Relaxed point defects in InScO6Sr4Se2Cu2 (P21/m)

Each is one defect in a periodic cell, named by the atoms that it adds and removes. Nearby atoms may have rearranged, and its site needn't be the most stable one. Unless it was free, the lattice is the bulk crystal's, which may come from another functional.

One In vacancy (Cu16In7O48Sc8Se16Sr32, charge -3), loosely relaxed in r2SCAN:
127
Lattice="-11.6433 0 -0.0062 -5.8217 11.5784 -0.0031 0.0192 0 -15.7308" pbc="T T T"
Cu -4.318 0.046 -15.709
Cu -4.317 2.848 -15.704
Cu -10.176 5.777 -15.724
Cu -15.992 8.7 -15.73
Cu -10.185 8.681 -15.73
Cu -7.252 8.693 -15.73
Se -11.614 1.447 -14.384
Se -5.832 1.446 -14.311
Se -8.705 4.337 -14.31
Se -2.874 4.333 -14.31
Se -11.641 7.214 -14.327
Se -5.809 7.254 -14.321
Se -14.528 10.133 -14.311
Se -8.695 10.135 -14.317
Sr -5.816 4.338 -12.804
Sr -14.539 7.236 -12.815
Sr -8.717 7.234 -12.81
Sr -11.637 10.129 -12.809
Sr -8.867 1.447 -12.666
Sr -2.69 1.445 -12.653
Sr -11.627 4.191 -12.639
Sr -5.806 10.278 -12.637
O -4.334 2.925 -11.371
O -4.355 5.783 -11.403
O -10.176 8.686 -11.402
O -10.154 11.544 -11.382
O -10.139 5.802 -11.313
O -7.272 5.783 -11.306
O -15.961 8.667 -11.308
O -13.095 8.686 -11.31
O -7.258 2.93 -11.165
O -10.067 2.975 -11.22
O -13.156 5.817 -11.188
O -7.334 8.653 -11.189
O -15.889 11.495 -11.234
O -13.079 11.54 -11.18
O -1.533 2.977 -11.118
O -7.353 11.493 -11.123
In -5.782 1.444 -10.964
Sc -8.714 4.376 -10.856
Sc -2.935 4.359 -10.886
In -11.635 7.221 -10.907
In -5.814 7.248 -10.905
Sc -14.536 10.096 -10.863
Sc -8.755 10.111 -10.89
Sr -8.987 1.437 -9.314
Sr -2.874 1.441 -9.274
Sr -11.588 3.727 -9.322
Sr -5.761 10.738 -9.32
Sr -5.747 4.327 -9.215
Sr -14.676 7.2 -9.23
Sr -8.854 7.258 -9.225
Sr -11.566 10.146 -9.215
O -5.439 1.436 -8.901
O -8.85 4.414 -8.883
O -3.164 4.369 -8.909
O -11.374 7.563 -8.852
O -14.669 10.087 -8.889
O -8.981 10.117 -8.912
O -5.555 6.909 -8.85
O -11.335 1.444 -8.593
O -6.076 4.111 -6.871
O -11.902 4.418 -6.889
O -6.081 10.042 -6.887
O -11.899 10.35 -6.872
O -8.472 1.457 -6.791
O -2.715 1.458 -6.792
O -14.325 7.177 -6.834
O -8.507 7.32 -6.829
Sr -5.873 1.445 -6.617
Sr -8.612 4.264 -6.555
Sr -2.811 4.337 -6.566
Sr -11.731 7.091 -6.595
Sr -5.91 7.388 -6.592
Sr -8.633 10.123 -6.568
Sr -14.433 10.197 -6.558
Sr -11.711 1.451 -6.346
Sc -14.536 7.232 -4.874
Sc -8.714 7.242 -4.869
Sc -8.683 1.447 -4.825
Sc -2.908 1.448 -4.827
In -11.652 4.349 -4.799
In -5.825 4.326 -4.82
In -11.647 10.146 -4.819
In -5.831 10.125 -4.797
O -10.162 0.021 -4.584
O -10.162 2.873 -4.573
O -10.161 5.817 -4.577
O -4.341 5.8 -4.586
O -15.984 8.656 -4.575
O -10.164 8.672 -4.581
O -4.328 0.013 -4.501
O -4.328 2.881 -4.496
O -7.294 5.808 -4.464
O -13.117 8.666 -4.462
O -1.466 0.028 -4.404
O -1.466 2.869 -4.404
O -13.123 5.817 -4.399
O -7.302 8.658 -4.394
O -7.301 0.016 -4.347
O -7.302 2.881 -4.349
Sr -5.817 7.215 -2.959
Sr -11.639 7.258 -2.959
Sr -11.641 1.447 -2.896
Sr -5.812 1.448 -2.92
Sr -2.92 4.344 -2.931
Sr -8.731 4.355 -2.939
Sr -14.554 10.119 -2.943
Sr -8.742 10.13 -2.932
Se -8.774 1.447 -1.511
Se -2.903 1.451 -1.489
Se -5.81 4.33 -1.461
Se -11.627 4.357 -1.511
Se -14.567 7.239 -1.491
Se -8.745 7.235 -1.485
Se -11.633 10.14 -1.463
Se -5.808 10.112 -1.507
Cu -7.326 0.046 -0.004
Cu -7.321 2.847 -0.006
Cu -13.104 2.923 -0.012
Cu -10.167 2.935 -0.007
Cu -13.101 5.772 -0.01
Cu -7.265 5.791 -0.008
Cu -4.378 5.782 -0.001
Cu -13.091 8.687 -0.011
Cu -15.986 11.531 -0.014
Cu -7.283 11.557 -0.006

One interstitial O atom (Cu16In8O49Sc8Se16Sr32, charge -2), loosely relaxed in r2SCAN:
129
Lattice="-11.6433 0 -0.0062 -5.8217 11.5784 -0.0031 0.0192 0 -15.7308" pbc="T T T"
Se -5.803 1.451 -14.4
Se -8.736 4.345 -14.387
Se -11.656 1.449 -14.312
Se -2.884 4.319 -14.31
Se -5.85 7.219 -14.341
Se -11.612 7.263 -14.292
Se -14.521 10.143 -14.328
Se -8.749 10.113 -14.277
Sr -14.535 7.229 -12.878
Sr -5.844 10.128 -12.855
Sr -8.747 1.447 -12.84
Sr -11.534 4.302 -12.757
Sr -5.816 4.336 -12.85
Sr -8.71 7.133 -12.761
Sr -11.651 10.245 -12.762
Sr -3.017 1.464 -12.74
O -7.295 2.908 -11.769
O -10.124 5.735 -11.371
O -13.093 5.762 -11.391
O -4.304 5.782 -11.396
O -15.991 8.692 -11.431
O -16.027 11.518 -11.38
O -7.335 11.56 -11.361
O -4.383 0.004 -11.313
O -13.12 8.716 -11.282
O -10.169 8.709 -11.293
O -1.469 2.911 -11.196
O -7.299 8.685 -11.241
O -7.354 0.019 -11.065
O -7.247 5.713 -11.068
O -10.123 2.857 -11.043
O -4.375 2.952 -11.036
In -11.627 7.221 -11.048
In -5.792 7.237 -10.975
Sc -14.593 10.099 -10.953
Sc -8.754 10.145 -10.965
In -11.67 1.413 -10.924
Sc -2.877 4.377 -10.909
In -6.039 1.657 -10.588
Sc -8.56 4.166 -10.568
Sr -11.556 10.151 -9.252
Sr -9.002 1.121 -9.175
Sr -2.966 1.268 -9.222
Sr -11.633 4.555 -9.224
Sr -5.518 4.608 -9.197
Sr -8.886 7.234 -9.229
Sr -14.534 7.287 -9.2
Sr -5.841 10.066 -9.206
O -7.407 2.996 -9.148
O -2.914 4.676 -8.951
O -14.804 10.054 -8.97
O -8.751 10.19 -8.972
O -11.611 1.051 -8.859
O -11.664 7.208 -8.929
O -5.518 7.234 -8.883
O -9.306 4.931 -8.799
O -5.316 0.924 -8.748
Sr -8.307 3.941 -6.952
O -11.969 4.035 -6.928
O -5.7 4.261 -6.851
O -8.476 7.536 -6.851
O -11.944 9.88 -6.887
O -8.712 1.331 -6.791
O -2.785 1.622 -6.794
O -14.437 7.393 -6.783
O -5.972 9.929 -6.837
Sr -5.807 1.49 -6.565
Sr -2.846 4.27 -6.562
Sr -11.769 7.341 -6.553
Sr -11.771 1.502 -6.544
Sr -5.843 7.347 -6.529
Sr -14.518 10.058 -6.55
Sr -8.601 10.057 -6.548
In -11.617 4.319 -4.898
Sc -8.71 7.216 -4.925
Sc -8.75 1.4 -4.825
Sc -2.902 1.462 -4.823
In -5.789 4.344 -4.768
Sc -14.543 7.228 -4.815
In -11.667 10.108 -4.822
In -5.831 10.107 -4.754
O -4.372 0.021 -4.653
O -10.187 5.826 -4.583
O -10.157 8.659 -4.556
O -1.494 0.003 -4.505
O -10.182 2.832 -4.498
O -7.284 2.842 -4.535
O -13.1 5.794 -4.537
O -7.267 5.818 -4.515
O -4.318 5.809 -4.469
O -4.343 8.646 -4.453
O -16.005 11.56 -4.475
O -4.332 2.863 -4.422
O -1.465 2.861 -4.377
O -13.121 8.634 -4.357
O -7.311 8.648 -4.355
O -13.135 11.564 -4.435
Sr -8.75 4.341 -3.067
Sr -5.83 1.426 -2.96
Sr -11.621 7.203 -2.968
Sr -8.758 10.103 -2.965
Sr -11.652 1.441 -2.937
Sr -2.875 4.339 -2.938
Sr -5.828 7.225 -2.923
Sr -14.561 10.102 -2.909
Se -8.748 1.436 -1.516
Se -2.911 1.42 -1.508
Se -11.635 4.333 -1.492
Se -5.838 4.321 -1.523
Se -8.761 7.226 -1.511
Se -11.621 10.113 -1.502
Se -14.556 7.203 -1.421
Se -5.846 10.13 -1.424
Cu -7.319 2.896 -0.054
Cu -4.328 2.91 -0.081
Cu -7.296 5.778 -0.094
Cu -13.104 11.572 -0.074
Cu -10.186 0.008 -0.006
Cu -1.554 0.002 0
Cu -10.2 2.85 -0.047
Cu -1.466 2.893 -0.003
Cu -4.402 5.719 -0.008
Cu -13.008 5.785 -0.01
Cu -10.202 5.789 -0.013
Cu -13.069 8.692 -0.017
Cu -10.181 8.682 -0.011
Cu -7.375 8.674 -0.017
Cu -4.368 8.677 -0.005
Cu -10.187 11.575 -0.006

One interstitial Se atom (Cu16In8O48Sc8Se17Sr32, charge -2), loosely relaxed in r2SCAN:
129
Lattice="-11.6433 0 -0.0062 -5.8217 11.5784 -0.0031 0.0192 0 -15.7308" pbc="T T T"
Cu -10.125 0.075 -15.734
Cu -13.002 5.713 -15.731
Se -11.637 1.493 -14.341
Se -5.832 1.462 -14.298
Se -8.696 4.341 -14.315
Se -2.931 4.324 -14.302
Se -5.837 7.221 -14.315
Se -11.608 7.252 -14.331
Se -8.766 10.143 -14.316
Se -14.515 10.181 -14.315
Sr -14.512 7.228 -12.913
Sr -5.833 10.168 -12.923
Sr -3.014 1.481 -12.787
Sr -11.56 4.308 -12.833
Sr -8.719 7.173 -12.829
Sr -11.644 10.217 -12.788
Sr -8.694 1.488 -12.728
Sr -5.843 4.31 -12.737
O -7.291 2.927 -11.503
O -10.123 5.725 -11.479
O -13.07 5.756 -11.455
O -15.977 8.713 -11.524
O -7.332 11.577 -11.452
O -7.299 8.726 -11.407
O -10.186 11.574 -11.394
O -1.469 2.926 -11.301
O -4.286 5.82 -11.332
O -13.102 8.693 -11.343
O -16.023 11.526 -11.347
O -10.153 8.694 -11.222
O -7.269 5.777 -11.101
In -5.793 7.3 -11.086
O -13.14 11.562 -11.081
In -11.688 1.433 -11.005
O -10.156 2.896 -11.03
O -4.345 2.948 -11.046
Sc -2.85 4.372 -10.954
In -11.598 7.194 -11.037
Sc -14.57 10.076 -11.003
Sc -8.735 10.162 -11.02
In -5.908 1.539 -10.556
Sc -8.69 4.324 -10.607
Sr -11.611 10.033 -9.27
Sr -2.845 1.275 -9.224
Sr -11.705 4.521 -9.239
Sr -5.377 4.85 -9.174
Sr -14.427 7.307 -9.216
Sr -8.619 7.36 -9.247
Sr -5.903 10.054 -9.218
Sr -9.214 0.971 -9.131
O -2.757 4.644 -8.988
O -5.767 7.414 -8.956
O -14.738 9.962 -9.011
O -8.539 10.12 -9.023
O -11.778 1.122 -8.923
O -9.398 5.123 -8.889
O -11.877 7.213 -8.94
O -5.113 0.691 -8.778
Se -7.294 2.914 -8.42
O -11.685 4.142 -6.867
O -5.189 4.953 -6.855
O -11.852 9.875 -6.855
O -9.294 0.868 -6.753
O -2.784 1.584 -6.791
O -14.427 7.337 -6.772
O -8.626 7.488 -6.794
O -5.99 10.033 -6.825
Sr -9.024 4.523 -6.651
Sr -5.664 1.231 -6.578
Sr -11.756 1.44 -6.553
Sr -2.802 4.35 -6.569
Sr -11.743 7.319 -6.551
Sr -8.597 10.082 -6.567
Sr -5.808 7.362 -6.526
Sr -14.529 9.995 -6.548
In -5.791 4.383 -4.969
Sc -8.816 1.36 -4.925
Sc -2.903 1.475 -4.824
In -11.66 4.304 -4.768
Sc -14.566 7.21 -4.789
Sc -8.714 7.278 -4.832
In -11.668 10.08 -4.766
O -7.302 2.862 -4.709
In -5.808 10.156 -4.737
O -4.355 0.002 -4.604
O -10.17 5.811 -4.596
O -7.291 5.819 -4.558
O -1.493 0.028 -4.473
O -10.173 2.842 -4.487
O -4.369 2.879 -4.517
O -13.116 5.787 -4.51
O -15.986 8.663 -4.506
O -13.145 11.569 -4.535
O -1.494 2.87 -4.357
O -10.171 8.655 -4.42
O -7.298 8.687 -4.365
O -4.337 5.83 -4.254
O -13.129 8.613 -4.34
O -16.011 11.572 -4.197
Sr -8.689 4.304 -3.065
Sr -5.873 1.482 -3.05
Sr -11.655 1.446 -2.877
Sr -2.95 4.339 -2.906
Sr -11.64 7.198 -2.923
Sr -5.83 7.224 -2.903
Sr -14.556 10.107 -2.88
Sr -8.744 10.142 -2.932
Se -8.696 1.464 -1.501
Se -2.983 1.461 -1.499
Se -11.625 4.314 -1.479
Se -5.868 4.319 -1.503
Se -8.755 7.196 -1.495
Se -11.632 10.145 -1.501
Se -14.546 7.211 -1.381
Se -5.858 10.139 -1.364
Cu -7.252 0.026 -0.024
Cu -4.432 0.042 -0.002
Cu -1.582 0.088 -0.004
Cu -10.094 2.885 -0.012
Cu -7.286 2.895 -0.01
Cu -4.444 2.91 -0.004
Cu -1.547 2.895 -0.006
Cu -10.174 5.732 -0.013
Cu -4.452 5.721 -0.003
Cu -7.276 5.783 -0.017
Cu -15.993 8.694 -0.008
Cu -13.067 8.73 -0.008
Cu -10.183 8.686 -0.025
Cu -7.38 8.67 -0.009

One interstitial Sr atom (Cu16In8O48Sc8Se16Sr33, charge +2), relaxed in r2SCAN:
129
Lattice="-11.6433 0 -0.0062 -5.8217 11.5784 -0.0031 0.0192 0 -15.7308" pbc="T T T"
Se -11.576 1.416 -14.264
Se -5.806 1.423 -14.327
Se -8.721 4.327 -14.329
Se -2.84 4.326 -14.312
Se -11.645 7.247 -14.325
Se -5.764 7.253 -14.348
Se -8.708 10.141 -14.319
Se -14.555 10.172 -14.245
Sr -8.664 1.485 -12.874
Sr -5.757 4.332 -12.929
Sr -8.739 7.237 -12.921
Sr -5.846 10.098 -12.905
Sr -2.816 1.445 -12.837
Sr -11.613 4.308 -12.824
Sr -14.503 7.28 -12.834
Sr -11.68 10.136 -12.837
O -4.263 2.926 -11.4
O -7.225 2.95 -11.396
O -7.264 5.759 -11.432
O -4.276 5.781 -11.373
O -7.325 8.648 -11.383
O -10.188 8.709 -11.406
O -10.09 2.852 -11.275
O -10.147 5.768 -11.331
O -16.013 8.793 -11.304
O -7.203 11.493 -11.254
O -10.132 11.558 -11.31
O -7.312 0.023 -11.206
O -13.068 2.907 -11.243
O -13.076 5.764 -11.226
O -13.125 8.71 -11.226
In -5.727 1.471 -11.069
In -5.789 7.189 -11.141
Sc -8.694 4.396 -11.046
Sc -2.875 4.351 -10.966
In -11.624 7.236 -10.989
Sc -8.771 10.106 -11.02
In -11.613 1.437 -10.812
Sc -14.531 10.139 -10.753
O -10.128 0.001 -10.445
Sr -6.155 9.71 -9.46
Sr -8.285 1.824 -9.426
Sr -5.72 4.426 -9.271
Sr -8.816 7.177 -9.259
Sr -2.925 1.608 -9.195
Sr -11.664 4.328 -9.208
Sr -14.6 7.231 -9.207
Sr -11.561 9.979 -9.214
O -5.717 1.713 -8.968
O -2.985 4.321 -8.966
O -8.619 4.394 -9.046
O -5.727 7.193 -9.01
O -8.786 9.899 -9.036
O -11.436 7.31 -8.882
O -14.386 9.876 -8.771
O -11.857 1.719 -8.715
Sr -10.21 0.02 -7.906
O -6.094 9.935 -7.088
O -8.486 1.654 -7.021
O -5.871 4.512 -6.881
O -2.973 1.549 -6.759
O -11.877 4.445 -6.807
O -14.347 7.162 -6.768
O -8.583 7.157 -6.827
O -11.571 10.276 -6.843
Sr -5.769 1.434 -6.601
Sr -8.532 4.392 -6.607
Sr -5.895 7.206 -6.606
Sr -8.702 10.054 -6.612
Sr -2.943 4.439 -6.526
Sr -11.621 7.075 -6.506
Sr -14.109 9.813 -6.363
Sr -12.032 1.851 -6.335
O -10.15 0.026 -5.37
Sc -8.726 1.463 -5.04
In -5.795 10.147 -4.991
Sc -2.977 1.475 -4.761
In -5.82 4.365 -4.779
Sc -14.52 7.204 -4.771
Sc -8.678 7.237 -4.837
In -11.639 4.393 -4.682
In -11.549 10.155 -4.731
O -1.405 0.087 -4.533
O -10.233 2.803 -4.539
O -7.331 2.893 -4.549
O -10.13 5.819 -4.512
O -4.328 5.836 -4.482
O -13.016 8.644 -4.465
O -10.079 8.686 -4.523
O -7.232 8.679 -4.522
O -15.885 8.762 -4.543
O -13.171 11.574 -4.523
O -4.33 0.052 -4.352
O -4.383 2.896 -4.442
O -1.535 2.932 -4.405
O -7.276 5.824 -4.406
O -13.099 5.84 -4.319
Sr -8.716 4.325 -2.96
Sr -11.692 1.493 -2.889
Sr -5.887 1.474 -2.935
Sr -2.934 4.361 -2.867
Sr -11.583 7.271 -2.894
Sr -5.795 7.288 -2.949
Sr -14.489 10.111 -2.905
Sr -8.645 10.143 -2.949
Se -8.773 1.429 -1.527
Se -11.612 4.354 -1.462
Se -14.543 7.286 -1.462
Se -8.696 7.274 -1.465
Se -11.637 10.164 -1.46
Se -5.772 10.183 -1.515
Se -2.893 1.462 -1.449
Se -5.828 4.347 -1.433
Cu -10.179 0.004 -0.013
Cu -7.369 0.007 -0.013
Cu -4.348 0.009 -0.014
Cu -1.444 0.009 -0.009
Cu -7.308 2.849 -0.017
Cu -13.04 2.868 -0.017
Cu -10.194 2.884 -0.017
Cu -4.363 2.897 -0.01
Cu -13.101 5.788 -0.018
Cu -10.152 5.827 -0.015
Cu -7.291 5.802 -0.036
Cu -4.285 5.783 -0.011
Cu -13.085 8.736 -0.024
Cu -10.182 8.684 -0.017
Cu -7.227 8.739 -0.02
Cu -15.973 8.754 -0.013

One interstitial Cu atom (Cu17In8O48Sc8Se16Sr32, charge +1), loosely relaxed in r2SCAN:
129
Lattice="-11.6433 0 -0.0062 -5.8217 11.5784 -0.0031 0.0192 0 -15.7308" pbc="T T T"
Cu -10.019 0.081 -15.708
Cu -10.134 2.828 -15.725
Cu -4.294 2.973 -15.728
Cu -4.559 5.691 -15.662
Cu -10.181 5.836 -15.733
Cu -13.135 8.498 -15.709
Cu -15.984 8.68 -15.733
Cu -10.136 8.674 -15.717
Cu -10.155 11.492 -15.734
Cu -7.834 1.677 -15.554
Cu -7.366 6.143 -15.632
Cu -12.793 11.017 -15.568
Cu -6.74 3.78 -15.531
Se -5.842 1.473 -14.358
Se -11.629 1.431 -14.29
Se -8.693 4.334 -14.324
Se -2.879 4.367 -14.276
Se -11.61 7.233 -14.256
Se -14.544 10.12 -14.255
Se -5.801 7.274 -14.231
Se -8.72 10.143 -14.247
Sr -2.886 1.452 -12.788
Sr -11.64 4.334 -12.789
Sr -14.534 7.214 -12.777
Sr -8.72 7.245 -12.76
Sr -5.819 10.151 -12.773
Sr -8.744 1.426 -12.675
Sr -5.795 4.379 -12.684
Sr -11.622 10.11 -12.744
O -4.334 2.908 -11.362
O -15.974 8.704 -11.376
O -10.16 2.922 -11.338
O -1.471 2.909 -11.259
O -10.153 5.76 -11.27
O -10.153 8.7 -11.333
O -10.163 11.56 -11.282
O -7.294 2.913 -11.203
O -4.33 5.768 -11.188
O -13.113 8.689 -11.246
O -7.292 8.713 -11.236
O -15.986 11.549 -11.198
O -13.106 5.751 -11.139
O -7.29 5.772 -11.12
O -13.11 11.55 -11.129
O -7.295 11.566 -11.14
In -5.806 1.443 -10.893
In -11.639 1.453 -10.902
Sc -2.905 4.32 -10.865
In -11.629 7.223 -10.922
In -5.809 7.251 -10.904
Sc -14.554 10.104 -10.866
Sc -8.736 10.131 -10.883
Sc -8.74 4.339 -10.849
Sr -8.838 1.529 -9.156
Sr -2.996 1.508 -9.173
Sr -5.727 4.239 -9.174
Sr -11.571 4.256 -9.192
Sr -14.648 7.306 -9.184
Sr -8.827 7.324 -9.179
Sr -11.562 10.012 -9.189
Sr -5.735 10.034 -9.197
O -3.077 4.127 -8.907
O -8.93 4.16 -8.896
O -11.407 7.455 -8.853
O -14.716 9.911 -8.911
O -8.919 9.959 -8.923
O -11.422 1.69 -8.834
O -5.568 1.671 -8.832
O -5.591 7.486 -8.838
O -11.896 4.616 -6.894
O -6.064 4.601 -6.887
O -11.843 10.315 -6.866
O -6.064 10.337 -6.885
O -8.518 1.209 -6.822
O -2.734 1.21 -6.818
O -14.367 7.059 -6.814
O -8.573 7.078 -6.802
Sr -11.728 1.329 -6.51
Sr -5.899 1.321 -6.509
Sr -8.638 4.429 -6.517
Sr -2.816 4.426 -6.525
Sr -5.908 7.148 -6.514
Sr -11.72 7.154 -6.521
Sr -14.442 10.184 -6.529
Sr -8.641 10.182 -6.535
Sc -8.732 1.423 -4.863
Sc -2.918 1.424 -4.867
Sc -14.546 7.216 -4.85
In -11.648 4.34 -4.837
In -5.826 4.337 -4.822
Sc -8.729 7.226 -4.833
In -11.647 10.114 -4.784
In -5.833 10.122 -4.815
O -10.173 2.87 -4.692
O -4.352 2.856 -4.639
O -10.168 8.651 -4.553
O -4.347 8.653 -4.577
O -10.182 0.005 -4.539
O -4.354 0.013 -4.479
O -7.301 2.86 -4.505
O -1.482 2.86 -4.514
O -10.16 5.791 -4.482
O -4.335 5.796 -4.518
O -13.122 8.642 -4.481
O -7.298 8.655 -4.482
O -7.308 -0.001 -4.374
O -1.496 0.007 -4.375
O -13.122 5.799 -4.376
O -7.302 5.809 -4.385
Sr -11.714 1.441 -2.971
Sr -8.735 4.343 -2.955
Sr -2.876 4.324 -2.961
Sr -5.816 7.258 -2.955
Sr -14.573 10.086 -2.956
Sr -5.833 1.43 -2.943
Sr -11.655 7.201 -2.944
Sr -8.722 10.126 -2.945
Se -8.916 1.424 -1.761
Se -5.693 4.369 -1.696
Se -8.758 7.25 -1.496
Se -11.582 10.046 -1.535
Se -2.944 1.446 -1.429
Se -11.613 4.311 -1.435
Se -14.606 7.193 -1.422
Se -5.799 10.133 -1.416
Cu -1.463 2.89 -0.007
Cu -13.044 5.773 -0.011
Cu -7.318 8.767 -0.01
Cu -7.288 11.573 -0.011

One interstitial In atom (Cu16In9O48Sc8Se16Sr32, charge +3), loosely relaxed in r2SCAN:
129
Lattice="-11.6433 0 -0.0062 -5.8217 11.5784 -0.0031 0.0192 0 -15.7308" pbc="T T T"
Cu -10.247 0.011 -15.734
Cu -10.083 5.784 -15.729
Se -5.802 1.476 -14.301
Se -2.913 4.323 -14.283
Se -11.61 7.247 -14.325
Se -5.85 7.214 -14.318
Se -14.557 10.122 -14.322
Se -8.666 10.159 -14.314
Se -11.604 1.494 -14.224
Se -8.759 4.303 -14.203
Sr -8.664 1.371 -12.941
Sr -11.715 4.398 -12.925
Sr -14.586 7.235 -12.908
Sr -11.588 10.133 -12.909
Sr -2.838 1.452 -12.817
Sr -5.866 4.339 -12.821
Sr -8.705 7.22 -12.82
Sr -5.822 10.16 -12.818
O -13.163 5.819 -11.36
O -4.385 5.76 -11.379
O -13.117 8.704 -11.354
O -13.066 11.508 -11.374
O -10.098 11.566 -11.385
O -10.092 0.07 -11.321
O -10.216 5.681 -11.312
O -16.007 8.72 -11.326
O -10.126 8.696 -11.331
O -7.383 2.847 -11.212
O -4.343 2.922 -11.198
O -13.045 2.973 -11.2
O -7.289 8.702 -11.21
In -5.779 1.426 -11.075
O -7.322 5.757 -11.113
In -11.631 7.278 -11.116
Sc -14.546 10.078 -11.057
O -7.258 11.572 -11.114
Sc -2.956 4.373 -10.977
In -5.821 7.244 -10.964
Sc -8.717 10.125 -10.925
In -11.615 1.453 -10.813
Sc -8.736 4.351 -10.784
O -10.192 2.939 -10.365
Sr -8.302 1.011 -9.394
Sr -12.027 4.795 -9.397
Sr -11.566 10.044 -9.254
Sr -3.098 1.29 -9.223
Sr -5.701 4.517 -9.206
Sr -14.645 7.309 -9.235
Sr -8.834 7.255 -9.189
Sr -5.717 10.148 -9.198
O -2.938 4.6 -8.975
O -11.568 7.219 -8.964
O -14.559 10.135 -9.031
O -5.777 1.17 -8.942
O -5.58 7.16 -8.871
O -8.94 10.17 -8.947
O -11.446 1.168 -8.68
O -8.753 4.554 -8.741
In -10.159 2.884 -8.203
O -11.565 3.959 -7.084
O -8.764 1.842 -7.01
O -11.789 9.923 -6.883
O -3 1.495 -6.781
O -5.719 4.213 -6.821
O -14.432 7.442 -6.824
O -8.51 7.354 -6.781
O -6.087 10.019 -6.837
Sr -5.755 1.533 -6.529
Sr -3.001 4.267 -6.521
Sr -11.685 7.397 -6.529
Sr -5.824 7.392 -6.507
Sr -14.454 9.991 -6.548
Sr -8.711 10.024 -6.526
Sr -11.99 1.184 -6.357
Sr -8.334 4.589 -6.363
Sc -8.779 1.513 -4.963
In -11.582 4.293 -4.939
Sc -14.512 7.234 -4.852
Sc -2.969 1.438 -4.761
Sc -8.702 7.278 -4.789
In -11.668 10.144 -4.792
O -10.21 0.062 -4.675
O -7.365 0.053 -4.682
In -5.757 4.348 -4.681
O -13.027 5.794 -4.703
O -10.097 5.762 -4.661
In -5.836 10.104 -4.728
O -1.466 2.866 -4.57
O -4.407 0.034 -4.491
O -7.314 2.898 -4.522
O -7.224 5.843 -4.474
O -4.254 5.79 -4.513
O -15.964 8.664 -4.525
O -10.167 8.665 -4.52
O -1.529 0.002 -4.45
O -10.163 2.865 -4.397
O -4.336 2.865 -4.366
O -13.113 8.667 -4.395
O -7.294 8.662 -4.324
Sr -11.624 7.21 -2.965
Sr -14.56 10.158 -2.97
Sr -5.885 1.441 -2.926
Sr -11.637 1.468 -2.911
Sr -8.741 4.325 -2.91
Sr -2.828 4.342 -2.936
Sr -5.779 7.236 -2.893
Sr -8.759 10.135 -2.89
Se -2.901 1.455 -1.459
Se -5.818 4.338 -1.456
Se -14.539 7.224 -1.476
Se -8.732 7.21 -1.48
Se -11.64 10.134 -1.458
Se -5.807 10.147 -1.472
Se -8.739 1.436 -1.438
Se -11.631 4.354 -1.442
Cu -4.365 0.003 -0.008
Cu -1.408 0.071 -0.012
Cu -10.186 2.896 -0.021
Cu -4.36 2.894 -0.014
Cu -1.454 2.888 -0.004
Cu -7.326 2.966 -0.007
Cu -7.332 5.715 -0.014
Cu -13.11 5.782 -0.017
Cu -4.352 5.798 -0.01
Cu -13.104 8.686 -0.04
Cu -10.106 8.678 -0.013
Cu -7.278 8.684 -0.016
Cu -4.384 8.67 -0.014
Cu -13.099 11.573 -0.017
